Relaxed point defects in SbPaO4 (Pna21)

Each is one defect in a periodic cell, named by the atoms that it adds and removes. Nearby atoms may have rearranged, and its site needn't be the most stable one. Unless it was free, the lattice is the bulk crystal's, which may come from another functional.

N in place of one O atom (NO63Pa16Sb16, charge -1), loosely relaxed in r2SCAN:
96
Lattice="-11.4228 0 0 -5.7114 10.8884 0 0 0 -12.8301" pbc="T T T"
Sb -8.37 3.168 -12.778
Sb -2.657 3.192 -12.781
Sb -11.244 5.008 -12.799
Sb -5.512 5.014 -12.789
Sb -14.046 8.605 -12.793
Sb -8.333 8.603 -12.785
Sb -11.189 10.442 -12.824
Sb -5.484 10.439 -12.826
O -6.531 3.702 -11.656
O -3.685 4.5 -11.656
O -12.221 9.145 -11.682
O -6.489 9.127 -11.681
O -15.065 9.935 -11.679
O -9.354 9.936 -11.677
O -12.274 3.746 -11.62
O -9.411 4.431 -11.607
O -10.837 6.588 -10.385
O -13.752 7.158 -10.389
O -8.014 7.164 -10.365
O -5.176 1.044 -10.268
O -8.024 1.684 -10.285
O -2.305 1.687 -10.266
O -5.169 6.502 -10.325
O -10.845 1.105 -10.243
Pa -9.191 0.016 -9.564
Pa -3.493 0.017 -9.564
Pa -6.353 2.724 -9.56
Pa -9.188 5.523 -9.595
Pa -3.493 5.504 -9.57
Pa -12.067 8.153 -9.593
Pa -6.336 8.17 -9.572
Pa -12.065 2.749 -9.531
O -4.78 3.898 -8.917
O -7.651 4.296 -8.894
O -16.128 9.286 -8.899
O -10.433 9.264 -8.901
O -13.283 9.778 -8.884
O -7.554 9.832 -8.924
O -13.438 4.23 -8.815
N -10.704 4.211 -8.617
O -12.591 6.823 -7.808
O -6.869 7.158 -7.675
O -9.717 0.98 -7.55
O -4.084 6.415 -7.599
O -9.724 6.494 -7.561
O -4.015 0.975 -7.54
O -6.87 1.765 -7.541
O -1.155 1.784 -7.521
Sb -11.411 5.391 -7.016
Sb -5.918 0.438 -6.376
Sb -11.627 0.45 -6.371
Sb -8.764 2.285 -6.37
Sb -3.068 2.286 -6.351
Sb -5.971 5.929 -6.426
Sb -14.491 7.605 -6.348
Sb -8.908 7.799 -6.229
O -4.986 7.342 -5.36
O -7.757 0.935 -5.266
O -2.042 0.942 -5.254
O -10.604 1.778 -5.261
O -4.911 1.766 -5.252
O -7.772 6.417 -5.285
O -13.79 6.201 -5.22
O -10.516 7.311 -5.167
O -14.747 9.156 -3.869
O -11.886 9.92 -3.854
O -3.33 3.624 -3.801
O -9.028 3.698 -3.809
O -11.9 4.345 -3.772
O -6.194 4.439 -3.799
O -8.996 9.185 -3.82
O -6.165 9.923 -3.814
Pa -13.624 5.41 -3.206
Pa -7.917 5.437 -3.156
Pa -10.752 8.158 -3.18
Pa -5.052 8.174 -3.181
Pa -13.613 10.857 -3.158
Pa -2.195 0.001 -3.125
Pa -10.754 2.704 -3.122
Pa -5.067 2.71 -3.126
O -3.891 6.496 -2.554
O -12.443 7.095 -2.576
O -9.573 1.02 -2.486
O -3.89 1.029 -2.46
O -6.739 1.659 -2.483
O -9.563 6.483 -2.47
O -6.723 7.119 -2.525
O -1.011 1.646 -2.444
O -10.282 3.638 -1.079
O -4.561 3.664 -1.1
O -13.126 4.537 -1.092
O -7.437 4.526 -1.095
O -15.957 9.104 -1.14
O -10.247 9.089 -1.125
O -13.087 9.934 -1.136
O -7.382 9.947 -1.111

N in place of one O atom (NO63Pa16Sb16, charge +1), loosely relaxed in r2SCAN:
96
Lattice="-11.4228 0 0 -5.7114 10.8884 0 0 0 -12.8301" pbc="T T T"
Sb -8.406 3.231 -12.756
Sb -2.7 3.167 -12.765
Sb -11.295 5.039 -12.815
Sb -14.041 8.609 -12.768
Sb -8.322 8.586 -12.826
Sb -16.896 10.439 -12.785
Sb -11.152 10.427 -12.78
Sb -5.509 5.096 -12.724
O -12.231 3.666 -11.671
O -9.453 4.619 -11.729
O -6.476 9.104 -11.656
O -9.306 9.916 -11.688
O -3.643 4.535 -11.624
O -12.183 9.112 -11.649
O -15.051 9.941 -11.642
N -6.707 3.84 -11.435
O -5.102 0.93 -10.396
O -10.938 6.463 -10.282
O -5.176 6.467 -10.284
O -8.131 7.231 -10.272
O -10.883 1.03 -10.236
O -2.297 1.689 -10.239
O -7.219 4.434 -10.21
O -13.773 7.189 -10.213
O -7.954 1.63 -10.148
Pa -9.199 5.523 -9.656
Pa -12.014 2.726 -9.569
Pa -6.319 8.138 -9.566
Pa -9.119 10.852 -9.574
Pa -6.211 2.507 -9.483
Pa -3.47 5.468 -9.544
Pa -12.049 8.18 -9.542
Pa -14.912 10.868 -9.518
O -10.228 3.804 -9.021
O -4.718 3.795 -8.872
O -13.212 4.38 -8.924
O -16.082 9.182 -8.872
O -10.345 9.217 -8.921
O -13.219 9.856 -8.855
O -7.471 9.795 -8.847
O -4.106 1.03 -7.65
O -1.172 1.786 -7.565
O -9.696 6.323 -7.586
O -6.891 7.038 -7.644
O -9.751 0.943 -7.528
O -6.885 1.842 -7.46
O -4.001 6.375 -7.533
O -12.571 7.22 -7.542
Sb -0.279 0.43 -6.386
Sb -3.129 2.273 -6.397
Sb -11.669 5.869 -6.373
Sb -14.501 7.733 -6.379
Sb -8.787 7.66 -6.405
Sb -6 0.458 -6.299
Sb -8.879 2.277 -6.312
Sb -5.908 5.855 -6.343
O -2.12 0.909 -5.309
O -10.682 1.769 -5.256
O -7.752 6.346 -5.281
O -13.484 6.387 -5.272
O -10.608 7.203 -5.299
O -4.936 7.248 -5.285
O -7.824 0.943 -5.227
O -4.92 1.771 -5.233
O -9.084 3.7 -3.859
O -9.088 9.172 -3.856
O -6.234 9.898 -3.859
O -3.389 3.717 -3.762
O -11.947 4.448 -3.847
O -6.223 4.432 -3.827
O -14.8 9.163 -3.839
O -11.951 9.896 -3.846
Pa -10.79 8.183 -3.161
Pa -7.946 10.876 -3.151
Pa -10.808 2.739 -3.131
Pa -5.094 2.731 -3.077
Pa -13.654 5.443 -3.146
Pa -7.937 5.41 -3.14
Pa -5.094 8.193 -3.139
Pa -13.665 10.863 -3.099
O -3.893 1.05 -2.467
O -9.617 1.06 -2.483
O -6.758 1.656 -2.477
O -1.055 1.666 -2.519
O -9.59 6.505 -2.537
O -3.899 6.509 -2.522
O -12.44 7.108 -2.5
O -6.75 7.104 -2.522
O -10.315 3.738 -1.156
O -13.195 4.492 -1.12
O -7.376 4.488 -1.102
O -15.93 9.12 -1.114
O -10.215 9.085 -1.129
O -13.088 9.926 -1.104
O -7.355 9.924 -1.138
O -4.645 3.632 -0.983

N in place of one O atom (NO63Pa16Sb16, charge +3, atomic moments summing to 1.5 μB), loosely relaxed in r2SCAN:
96
Lattice="-11.4228 0 0 -5.7114 10.8884 0 0 0 -12.8301" pbc="T T T"
Sb -2.653 3.18 -12.814
Sb -5.545 10.448 -12.778
Sb -11.163 10.37 -12.726
Sb -12.036 5.706 -12.308
O -6.255 3.299 -11.985
O -9.257 4.625 -11.986
O -3.723 4.489 -11.718
O -12.216 9.017 -11.689
O -6.526 9.07 -11.695
O -15.136 9.925 -11.652
O -9.363 9.869 -11.672
O -12.537 3.978 -11.446
O -10.932 6.331 -10.527
O -13.608 6.901 -10.418
O -5.211 0.845 -10.257
O -8.019 1.596 -10.313
O -5.146 6.399 -10.26
O -8.07 7.09 -10.312
O -10.944 1.023 -10.222
O -2.365 1.673 -10.226
Pa -6.33 2.585 -9.645
Pa -9.174 5.451 -9.577
Pa -12.063 8.113 -9.575
Pa -6.324 8.091 -9.592
Pa -12.102 2.691 -9.515
Pa -3.484 5.359 -9.526
Pa -9.179 10.821 -9.542
Pa -14.951 10.872 -9.545
O -7.495 4.316 -9.152
O -10.359 3.797 -9.057
O -4.696 3.673 -8.993
O -13.303 9.717 -8.967
O -10.399 9.131 -8.916
O -16.126 9.197 -8.902
O -7.537 9.733 -8.919
O -13.313 4.28 -8.711
O -9.774 6.398 -7.64
O -4.046 6.374 -7.574
O -6.927 7.142 -7.621
O -12.646 7.16 -7.611
O -9.694 0.916 -7.486
O -4.024 0.899 -7.52
O -6.895 1.738 -7.544
O -1.143 1.723 -7.518
Sb -8.82 7.714 -6.451
Sb -5.881 0.445 -6.364
Sb -8.71 2.27 -6.399
Sb -3.037 2.264 -6.398
Sb -11.703 5.881 -6.375
Sb -5.952 5.87 -6.404
Sb -14.536 7.719 -6.419
Sb -11.616 0.414 -6.325
O -4.896 1.796 -5.257
O -13.494 6.407 -5.273
O -7.814 6.373 -5.315
O -4.952 7.237 -5.298
O -10.662 7.254 -5.322
O -2.041 0.955 -5.226
O -10.615 1.769 -5.207
O -7.7 1.054 -5.148
O -6.213 4.418 -3.965
O -3.352 3.78 -3.924
O -14.792 9.246 -3.86
O -9.096 9.205 -3.862
O -11.943 4.432 -3.844
O -6.229 9.949 -3.826
O -11.922 9.996 -3.74
O -9.11 3.73 -3.633
Pa -10.843 2.72 -3.202
Pa -5.045 2.805 -3.216
Pa -13.656 5.46 -3.154
Pa -7.903 5.489 -3.202
Pa -10.789 8.187 -3.181
Pa -5.077 8.226 -3.189
Pa -7.944 0.011 -3.113
Pa -2.253 0.002 -3.143
O -9.566 6.534 -2.559
O -3.904 1.17 -2.539
O -1.029 1.704 -2.472
O -3.863 6.578 -2.522
O -12.441 7.11 -2.501
O -6.713 7.121 -2.522
O -9.546 1.157 -2.41
O -6.727 1.764 -2.038
O -4.394 3.799 -1.271
O -7.228 4.362 -1.323
O -13.106 4.574 -1.063
O -15.997 9.149 -1.145
O -10.262 9.089 -1.149
O -13.201 9.985 -1.112
O -7.431 9.954 -1.133
Sb -7.686 2.637 -0.471
N -10.139 4.677 -0.041
Sb -5.425 4.982 -0.004
Sb -14.158 8.639 -0.009
Sb -8.34 8.566 -0.002

N in place of one O atom (NO63Pa16Sb16, atomic moments summing to 0.7 μB), loosely relaxed in r2SCAN:
96
Lattice="-11.4228 0 0 -5.7114 10.8884 0 0 0 -12.8301" pbc="T T T"
Sb -2.598 3.159 -12.814
Sb -8.247 3.256 -12.771
Sb -11.183 4.98 -12.808
Sb -5.441 4.971 -12.797
Sb -14.045 8.601 -12.794
Sb -8.335 8.606 -12.808
Sb -11.185 10.432 -12.788
Sb -5.474 10.432 -12.797
O -12.192 3.636 -11.698
N -6.519 3.668 -11.66
O -9.373 4.512 -11.691
O -3.591 4.528 -11.717
O -12.197 9.09 -11.682
O -6.488 9.09 -11.692
O -15.059 9.934 -11.678
O -9.344 9.935 -11.68
O -10.927 0.969 -10.25
O -5.216 0.963 -10.252
O -2.356 1.718 -10.264
O -5.195 6.432 -10.278
O -8.055 7.143 -10.268
O -13.766 7.157 -10.265
O -8.078 1.7 -10.229
O -10.904 6.427 -10.243
Pa -3.493 0 -9.562
Pa -12.059 2.69 -9.569
Pa -3.484 5.448 -9.573
Pa -12.051 8.139 -9.563
Pa -6.346 8.14 -9.578
Pa -14.919 10.878 -9.552
Pa -6.353 2.672 -9.516
Pa -9.194 5.439 -9.549
O -10.395 3.76 -8.928
O -4.682 3.777 -8.935
O -13.247 4.373 -8.935
O -7.551 4.359 -8.87
O -16.108 9.198 -8.914
O -10.389 9.205 -8.912
O -13.25 9.808 -8.915
O -7.541 9.818 -8.934
O -4.03 6.384 -7.554
O -6.891 7.211 -7.566
O -9.749 0.926 -7.533
O -4.046 0.932 -7.543
O -6.901 1.742 -7.512
O -1.185 1.76 -7.548
O -9.749 6.383 -7.547
O -12.604 7.205 -7.548
Sb -5.943 0.417 -6.358
Sb -0.236 0.433 -6.377
Sb -8.799 2.259 -6.373
Sb -3.092 2.266 -6.388
Sb -11.656 5.881 -6.378
Sb -5.936 5.888 -6.4
Sb -14.506 7.717 -6.395
Sb -8.803 7.72 -6.398
O -2.085 0.933 -5.268
O -10.656 1.776 -5.263
O -4.935 1.77 -5.265
O -13.501 6.379 -5.272
O -7.793 6.38 -5.292
O -10.645 7.23 -5.276
O -4.935 7.234 -5.284
O -7.793 0.924 -5.247
O -9.075 3.713 -3.862
O -3.361 3.713 -3.875
O -11.928 4.446 -3.86
O -6.216 4.447 -3.881
O -6.215 9.904 -3.851
O -14.776 9.165 -3.849
O -9.075 9.163 -3.848
O -11.923 9.898 -3.835
Pa -10.783 2.735 -3.152
Pa -5.076 2.738 -3.168
Pa -13.642 5.423 -3.16
Pa -7.93 5.438 -3.192
Pa -10.785 8.177 -3.154
Pa -5.068 8.185 -3.166
Pa -7.931 10.877 -3.152
Pa -13.638 10.877 -3.135
O -6.742 7.128 -2.555
O -9.598 1.048 -2.511
O -3.881 1.063 -2.515
O -6.736 1.681 -2.496
O -1.024 1.671 -2.507
O -9.589 6.497 -2.522
O -3.878 6.496 -2.526
O -12.447 7.103 -2.515
O -4.475 3.693 -1.17
O -13.065 4.47 -1.153
O -7.347 4.533 -1.184
O -10.214 3.676 -1.14
O -15.953 9.104 -1.134
O -10.243 9.106 -1.132
O -13.103 9.941 -1.119
O -7.391 9.943 -1.133

N in place of one O atom (NO63Pa16Sb16, charge +2, atomic moments summing to 0.7 μB), loosely relaxed in r2SCAN:
96
Lattice="-11.4228 0 0 -5.7114 10.8884 0 0 0 -12.8301" pbc="T T T"
Sb -2.669 3.177 -12.753
Sb -11.32 5.081 -12.783
Sb -5.47 5.113 -12.803
Sb -11.132 10.424 -12.772
Sb -5.48 10.437 -12.783
Sb -14.04 8.612 -12.747
O -9.443 4.631 -11.702
O -3.656 4.562 -11.664
O -6.475 9.101 -11.651
O -9.297 9.901 -11.697
O -12.243 3.708 -11.647
O -12.173 9.107 -11.646
O -15.042 9.964 -11.639
N -6.523 3.812 -11.341
O -5.09 0.898 -10.426
O -2.291 1.701 -10.264
O -7.108 4.398 -10.271
O -10.937 6.455 -10.294
O -5.157 6.49 -10.296
O -8.124 7.201 -10.261
O -10.865 1.074 -10.242
O -13.764 7.193 -10.216
O -7.916 1.659 -10.084
Pa -9.199 5.542 -9.628
Pa -6.301 8.145 -9.563
Pa -9.094 10.846 -9.594
Pa -12.018 2.726 -9.544
Pa -3.464 5.481 -9.544
Pa -12.034 8.184 -9.54
Pa -14.902 10.885 -9.516
Pa -6.135 2.412 -9.371
O -10.22 3.839 -9.01
O -4.732 3.838 -8.851
O -13.221 4.37 -8.91
O -16.063 9.199 -8.88
O -10.32 9.21 -8.936
O -7.452 9.795 -8.851
O -13.193 9.881 -8.864
O -4.163 1.09 -7.743
O -6.889 7.031 -7.663
O -1.199 1.759 -7.574
O -9.71 6.353 -7.602
O -9.766 0.951 -7.527
O -4.016 6.395 -7.54
O -12.589 7.224 -7.549
O -6.931 1.815 -7.391
Sb -0.305 0.406 -6.383
Sb -3.161 2.249 -6.419
Sb -11.691 5.881 -6.371
Sb -5.9 5.865 -6.357
Sb -14.513 7.745 -6.374
Sb -8.803 7.679 -6.399
Sb -8.899 2.272 -6.305
Sb -6.074 0.405 -6.22
O -2.159 0.866 -5.335
O -10.711 1.754 -5.251
O -13.49 6.394 -5.271
O -7.761 6.353 -5.295
O -10.618 7.218 -5.306
O -4.935 7.253 -5.279
O -7.857 0.928 -5.19
O -4.938 1.728 -5.233
O -9.098 9.146 -3.864
O -6.239 9.906 -3.862
O -9.105 3.693 -3.825
O -3.399 3.712 -3.769
O -6.241 4.424 -3.807
O -11.957 4.454 -3.84
O -14.8 9.167 -3.818
O -11.956 9.931 -3.848
Pa -10.835 2.73 -3.154
Pa -7.949 5.431 -3.17
Pa -10.809 8.188 -3.163
Pa -7.962 10.86 -3.159
Pa -5.1 2.712 -3.095
Pa -13.672 5.442 -3.148
Pa -5.097 8.198 -3.132
Pa -13.682 10.865 -3.054
O -9.615 6.485 -2.557
O -3.904 1.033 -2.466
O -6.777 1.671 -2.453
O -1.078 1.674 -2.545
O -3.916 6.496 -2.497
O -12.461 7.113 -2.512
O -6.762 7.113 -2.528
O -9.633 1.088 -2.439
O -10.275 3.713 -1.09
O -13.138 4.494 -1.113
O -7.417 4.535 -1.064
O -15.931 9.121 -1.108
O -10.205 9.072 -1.134
O -13.085 9.917 -1.097
O -7.351 9.917 -1.144
O -4.631 3.657 -1.029
Sb -8.541 3.271 -0.028
Sb -8.321 8.573 -0.015
